Relaxed structures: Im-3m Ta(110) on I4/mmm WSi2(110)

7 cells of Ta(110) on 3 of WSi2(110), with [1-10] along [1-10]; the film is strained by +1.4% and −2.7% in the plane and +0.6% along its normal. The learned potential PET-MAD placed the film on the substrate, for up to three pairs of terminations. DFT then relaxed up to 6 Å on each side of the interface, with the rest of the substrate held and the rest of the film rigid, and the same atoms of each slab alone.

The interface (Si36Ta35W18), relaxed in r2SCAN+rVV10:
89
Lattice="2.2767 3.917 0 -11.2472 3.917 0 0 0 36" pbc="T T F"
Si -1.097 0.643 6.554
Si -5.642 3.282 6.555
Si -1.134 3.282 6.555
Si -7.836 4.56 6.554
Si -3.328 4.56 6.554
Si -7.873 7.199 6.555
W -3.366 1.959 6.714
W -10.106 5.876 6.714
W -5.598 5.876 6.714
Si -2.246 1.307 8.838
Si -4.491 2.612 8.837
Si 0.017 2.612 8.837
Si -8.986 5.224 8.838
Si -4.478 5.224 8.838
Si -6.722 6.529 8.837
W 0.001 0.002 8.912
W -6.738 3.919 8.912
W -2.23 3.919 8.912
Si -1.115 0.648 11.116
W -3.37 1.958 11.116
W 1.138 1.958 11.116
Si -5.624 3.269 11.116
Si -1.116 3.269 11.116
Si -7.854 4.565 11.116
Si -3.346 4.565 11.116
W -5.601 5.875 11.116
Si -7.856 7.186 11.116
W -0.002 0.002 13.383
Si -2.249 1.308 13.383
Si -4.485 2.608 13.378
Si 0.018 2.61 13.382
W -6.738 3.918 13.373
W -2.229 3.916 13.383
Si -8.991 5.228 13.378
Si -4.479 5.225 13.374
Si -6.722 6.527 13.373
W -3.371 1.951 15.648
W 1.133 1.953 15.648
Si -5.607 3.27 15.63
Si -7.863 4.579 15.629
Si -3.352 4.586 15.65
W -5.59 5.893 15.623
Si -7.833 7.192 15.65
Si -1.139 0.639 15.667
Si -1.111 3.244 15.668
W -6.702 3.981 17.803
Si -4.521 2.61 17.908
W -2.252 3.887 17.853
Si -8.974 5.194 17.91
W -8.986 7.798 17.852
Si -2.319 1.232 17.999
Si -0.016 2.509 18
Si -4.421 5.343 17.953
Si -6.648 6.633 17.953
Ta -7.348 2.881 20.207
Ta -4.702 4.018 20.187
Ta -7.666 5.741 20.188
Ta -1.75 2.479 20.296
Ta 0.784 3.623 20.29
Ta -10.198 4.698 20.256
Ta -2.076 5.223 20.256
Ta -0.366 1.591 22.634
Ta -5.855 2.131 22.614
Ta -3.27 3.266 22.6
Ta -8.737 3.805 22.62
Ta -0.67 4.389 22.633
Ta -6.165 4.915 22.58
Ta -9.026 6.612 22.606
Ta -1.821 2.414 24.912
Ta -7.292 2.974 24.912
Ta 0.762 3.533 24.912
Ta -4.709 4.093 24.912
Ta -10.18 4.653 24.912
Ta -2.127 5.212 24.912
Ta -7.597 5.772 24.912
Ta -0.375 1.579 27.284
Ta -5.846 2.138 27.284
Ta -3.264 3.257 27.284
Ta -8.734 3.817 27.284
Ta -0.681 4.376 27.284
Ta -6.152 4.936 27.284
Ta -9.04 6.615 27.284
Ta -1.819 2.422 29.499
Ta -7.29 2.981 29.499
Ta 0.764 3.541 29.499
Ta -4.707 4.1 29.499
Ta -10.178 4.66 29.499
Ta -2.125 5.219 29.499
Ta -7.595 5.779 29.499

The strained slab of Im-3m Ta(110) alone (Ta35), relaxed in r2SCAN+rVV10:
35
Lattice="2.2767 3.917 0 -11.2472 3.917 0 0 0 22.4" pbc="T T F"
Ta -1.798 2.426 6.644
Ta -7.269 2.986 6.644
Ta 0.784 3.545 6.644
Ta -4.687 4.105 6.644
Ta -10.157 4.665 6.644
Ta -2.104 5.224 6.644
Ta -7.575 5.783 6.643
Ta -0.355 1.586 8.877
Ta -5.826 2.145 8.877
Ta -3.243 3.264 8.877
Ta -8.714 3.824 8.877
Ta -0.661 4.383 8.877
Ta -6.132 4.943 8.877
Ta -9.02 6.622 8.877
Ta -1.8 2.422 11.202
Ta -7.271 2.982 11.202
Ta 0.782 3.542 11.202
Ta -4.689 4.101 11.202
Ta -10.159 4.661 11.202
Ta -2.106 5.22 11.202
Ta -7.577 5.78 11.202
Ta -0.355 1.587 13.574
Ta -5.825 2.146 13.574
Ta -3.243 3.265 13.574
Ta -8.714 3.825 13.574
Ta -0.66 4.385 13.574
Ta -6.131 4.944 13.574
Ta -9.019 6.623 13.574
Ta -1.798 2.43 15.789
Ta -7.269 2.989 15.789
Ta 0.784 3.549 15.789
Ta -4.686 4.108 15.789
Ta -10.157 4.668 15.789
Ta -2.104 5.228 15.789
Ta -7.575 5.787 15.789
